Relaxed surfaces of Ni4B3 (C2/c)

Miller indices refer to the conventional cell with roughly a = 6.4 Å, b = 4.9 Å, c = 7.8 Å, beta = 103.3°. A slab's termination, or an adsorbate's site, needn't be the most stable one. Unless it was free, the lattice is the bulk crystal's, which may come from another functional.

A (001) slab with NH3 added as an adsorbate (B36H3NNi48), relaxed in r2SCAN with the first 42 atoms held:
88
Lattice="-4.9916 3.8465 0 -1.9504 -7.693 0 0 0 28.1146" pbc="T T F"
Ni -3.101 -4.371 5.914
Ni -4.115 -0.525 5.914
Ni -0.137 -0.525 5.914
B -5.079 -4.854 6.218
B -6.093 -1.007 6.218
B -2.115 -1.007 6.218
Ni -5.108 -2.77 6.36
Ni -1.13 -2.77 6.36
Ni -2.144 1.076 6.36
B -6.112 -4.074 7.532
B -2.134 -4.074 7.532
B -3.148 -0.228 7.532
Ni -2.079 -6.103 7.886
Ni -3.093 -2.257 7.886
Ni -4.106 1.59 7.886
Ni -4.108 -4.6 8.144
Ni -5.122 -0.753 8.144
Ni -1.144 -0.753 8.144
B -5.066 -2.76 8.396
B -1.088 -2.76 8.396
B -2.102 1.086 8.396
Ni -6.068 -4.083 9.557
Ni -2.091 -4.083 9.557
Ni -3.104 -0.236 9.557
B -6.019 -1.989 9.873
B -2.041 -1.989 9.873
B -3.055 1.858 9.873
Ni -3.04 -6.417 10.189
Ni -4.054 -2.57 10.189
Ni -5.068 1.276 10.189
B -1.95 -5.094 11.323
B -2.963 -1.247 11.323
B -3.977 2.599 11.323
Ni -3.95 -4.633 11.75
Ni -5.969 -3.051 11.813
Ni -1.991 -3.051 11.813
Ni -4.964 -0.786 11.75
Ni -0.986 -0.786 11.75
Ni -3.005 0.796 11.813
B -2.978 -6.436 12.24
B -3.992 -2.589 12.24
B -5.005 1.257 12.24
Ni -1.887 -5.115 13.379
Ni -2.897 -1.271 13.38
Ni -3.912 2.572 13.381
B -3.9 -5.701 13.703
B -0.934 -1.85 13.704
B -4.914 -1.848 13.695
Ni -3.856 -3.601 13.996
Ni -4.854 0.242 13.99
Ni -0.87 0.246 14.001
B -5.86 -1.126 15.148
B -4.85 -4.968 15.154
B -1.88 -1.117 15.153
Ni -5.808 -3.146 15.55
Ni -1.824 -3.145 15.492
Ni -2.836 0.698 15.503
Ni -2.85 -5.457 15.644
Ni -3.86 -1.615 15.65
Ni -4.875 2.231 15.656
B -3.828 -3.645 16.037
B -4.84 0.197 16.028
B -0.848 0.21 16.059
Ni -4.803 -5.04 17.193
Ni -5.828 -1.183 17.197
Ni -1.831 -1.19 17.192
B -4.776 -2.899 17.509
B -0.775 -2.892 17.499
B -1.794 0.954 17.521
Ni -2.783 -3.45 17.733
Ni -3.805 0.365 17.742
Ni -6.788 -3.499 17.809
B -5.762 -2.17 19.077
B -2.807 1.676 19.147
Ni -2.788 -5.519 19.199
B -1.789 -2.162 19.154
Ni -4.811 2.159 19.243
Ni -3.792 -1.681 19.286
Ni -4.76 -3.951 19.364
Ni -5.805 -0.098 19.395
Ni -1.836 -0.101 19.375
B -2.829 -3.518 19.72
B -3.845 0.335 19.73
B -6.783 -3.472 19.93
N -6.723 -3.332 21.55
H -5.953 -2.711 21.799
H -2.605 -6.79 21.899
H -4.621 3.446 21.97

A (11-2) slab with H2O added as an adsorbate (B36H2Ni48O), relaxed in r2SCAN with the first 42 atoms held:
87
Lattice="7.9557 0 0 -0.7764 10.1764 0 0 0 22.9427" pbc="T T F"
Ni 1.944 4.511 5.94
Ni 5.922 4.511 5.94
Ni -0.049 3.125 6.597
Ni 3.929 3.125 6.597
Ni 0.034 5.936 6.556
Ni 4.012 5.936 6.556
B 1.013 7.708 6.746
B 4.991 7.708 6.746
B 2.042 6.277 6.862
B 6.019 6.277 6.862
B 1.97 2.883 7.037
B 5.948 2.883 7.037
Ni 3.003 8.092 7.006
Ni 6.98 8.092 7.006
B 2.933 1.449 7.564
B 6.911 1.449 7.564
B 2.978 4.57 7.572
B 6.956 4.57 7.572
Ni 1.063 9.435 7.834
Ni 5.041 9.435 7.834
B 3.017 10.046 7.848
B 6.995 10.046 7.848
Ni 0.93 1.552 8.131
Ni 4.908 1.552 8.131
Ni 1.004 4.431 8.404
Ni 4.982 4.431 8.404
Ni 0.937 7.108 8.681
Ni 4.915 7.108 8.681
Ni 2.954 3.036 8.959
Ni 6.932 3.036 8.959
Ni 2.932 5.645 9.315
Ni 6.91 5.645 9.315
Ni 2.986 8.563 9.372
Ni 6.964 8.563 9.372
B 0.858 0.103 9.546
B 4.836 0.103 9.546
Ni 2.828 0.683 9.671
Ni 6.806 0.683 9.671
B 0.923 5.589 10.024
B 4.901 5.589 10.024
B 1.048 8.739 10.031
B 5.026 8.739 10.031
B 1.85 3.981 10.411
B 5.811 3.977 10.411
B 1.963 7.139 10.417
B 5.936 7.119 10.441
Ni 0.832 1.844 10.783
Ni 4.813 1.867 10.762
B 2.805 2.434 10.897
B 6.783 2.435 10.895
Ni -0.088 4.143 11.055
Ni 3.878 4.158 11.09
Ni 3.934 7.094 11.102
Ni -0.054 7.055 11.16
Ni -0.052 9.661 11.486
Ni 3.877 9.696 11.471
Ni 1.965 5.617 11.751
Ni 5.941 5.569 11.755
Ni 5.848 8.335 12.011
Ni 1.877 8.228 12.096
Ni 2.715 0.99 12.32
Ni 6.716 0.981 12.301
B -0.124 2.666 12.596
B 3.835 2.666 12.597
Ni 1.826 3.291 12.597
Ni 5.797 3.261 12.62
B 3.865 8.169 12.839
B 0.727 1.067 12.883
B 4.702 1.099 12.865
B -0.074 8.145 12.924
Ni -0.104 4.631 13.402
B 0.837 6.515 13.417
B 0.899 9.783 13.392
B 4.886 9.846 13.387
Ni 3.845 4.585 13.501
B 1.852 5.038 13.676
B 5.868 4.96 13.713
Ni 2.943 9.608 13.842
Ni 6.882 9.584 13.849
Ni 2.897 6.764 13.906
Ni 6.792 6.752 13.882
B 4.814 6.252 14.085
Ni 4.901 8.172 14.454
Ni 0.944 8.204 14.592
H 2.425 7.546 16.433
O 1.466 7.686 16.495
H 1.09 6.814 16.673

A (11-2) slab with NH3 added as an adsorbate (B36H3NNi48), relaxed in r2SCAN with the first 42 atoms held:
88
Lattice="7.9557 0 0 -0.7764 10.1764 0 0 0 22.9427" pbc="T T F"
Ni 1.944 4.511 5.94
Ni 5.922 4.511 5.94
Ni -0.049 3.125 6.597
Ni 3.929 3.125 6.597
Ni 0.034 5.936 6.556
Ni 4.012 5.936 6.556
B 1.013 7.708 6.746
B 4.991 7.708 6.746
B 2.042 6.277 6.862
B 6.019 6.277 6.862
B 1.97 2.883 7.037
B 5.948 2.883 7.037
Ni 3.003 8.092 7.006
Ni 6.98 8.092 7.006
B 2.933 1.449 7.564
B 6.911 1.449 7.564
B 2.978 4.57 7.572
B 6.956 4.57 7.572
Ni 1.063 9.435 7.834
Ni 5.041 9.435 7.834
B 3.017 10.046 7.848
B 6.995 10.046 7.848
Ni 0.93 1.552 8.131
Ni 4.908 1.552 8.131
Ni 1.004 4.431 8.404
Ni 4.982 4.431 8.404
Ni 0.937 7.108 8.681
Ni 4.915 7.108 8.681
Ni 2.954 3.036 8.959
Ni 6.932 3.036 8.959
Ni 2.932 5.645 9.315
Ni 6.91 5.645 9.315
Ni 2.986 8.563 9.372
Ni 6.964 8.563 9.372
B 0.858 0.103 9.546
B 4.836 0.103 9.546
Ni 2.828 0.683 9.671
Ni 6.806 0.683 9.671
B 0.923 5.589 10.024
B 4.901 5.589 10.024
B 1.048 8.739 10.031
B 5.026 8.739 10.031
B 1.851 3.982 10.412
B 5.812 3.977 10.41
B 1.963 7.14 10.419
B 5.936 7.119 10.441
Ni 0.833 1.844 10.783
Ni 4.813 1.864 10.763
B 2.805 2.434 10.897
B 6.783 2.435 10.894
Ni -0.087 4.143 11.054
Ni 3.878 4.157 11.088
Ni 3.934 7.095 11.1
Ni -0.054 7.056 11.156
Ni -0.051 9.661 11.485
Ni 3.875 9.691 11.473
Ni 1.966 5.617 11.753
Ni 5.941 5.569 11.754
Ni 5.849 8.336 12.009
Ni 1.876 8.217 12.108
Ni 2.715 0.988 12.32
Ni 6.716 0.981 12.299
B -0.123 2.666 12.596
B 3.835 2.666 12.596
Ni 1.826 3.291 12.598
Ni 5.797 3.261 12.619
B 3.862 8.16 12.843
B 0.727 1.066 12.88
B 4.702 1.099 12.864
B -0.068 8.144 12.925
Ni -0.103 4.634 13.4
B 0.841 6.516 13.429
B 0.902 9.779 13.392
B 4.89 9.848 13.389
Ni 3.846 4.587 13.497
B 1.853 5.038 13.68
B 5.869 4.961 13.713
Ni 2.948 9.609 13.842
Ni 6.886 9.586 13.846
Ni 2.894 6.762 13.925
Ni 6.793 6.753 13.878
B 4.815 6.256 14.078
Ni 4.909 8.176 14.45
Ni 0.95 8.209 14.606
N 1.337 7.773 16.524
H 2.332 7.631 16.663
H 0.859 6.916 16.78
H 1.029 8.506 17.153
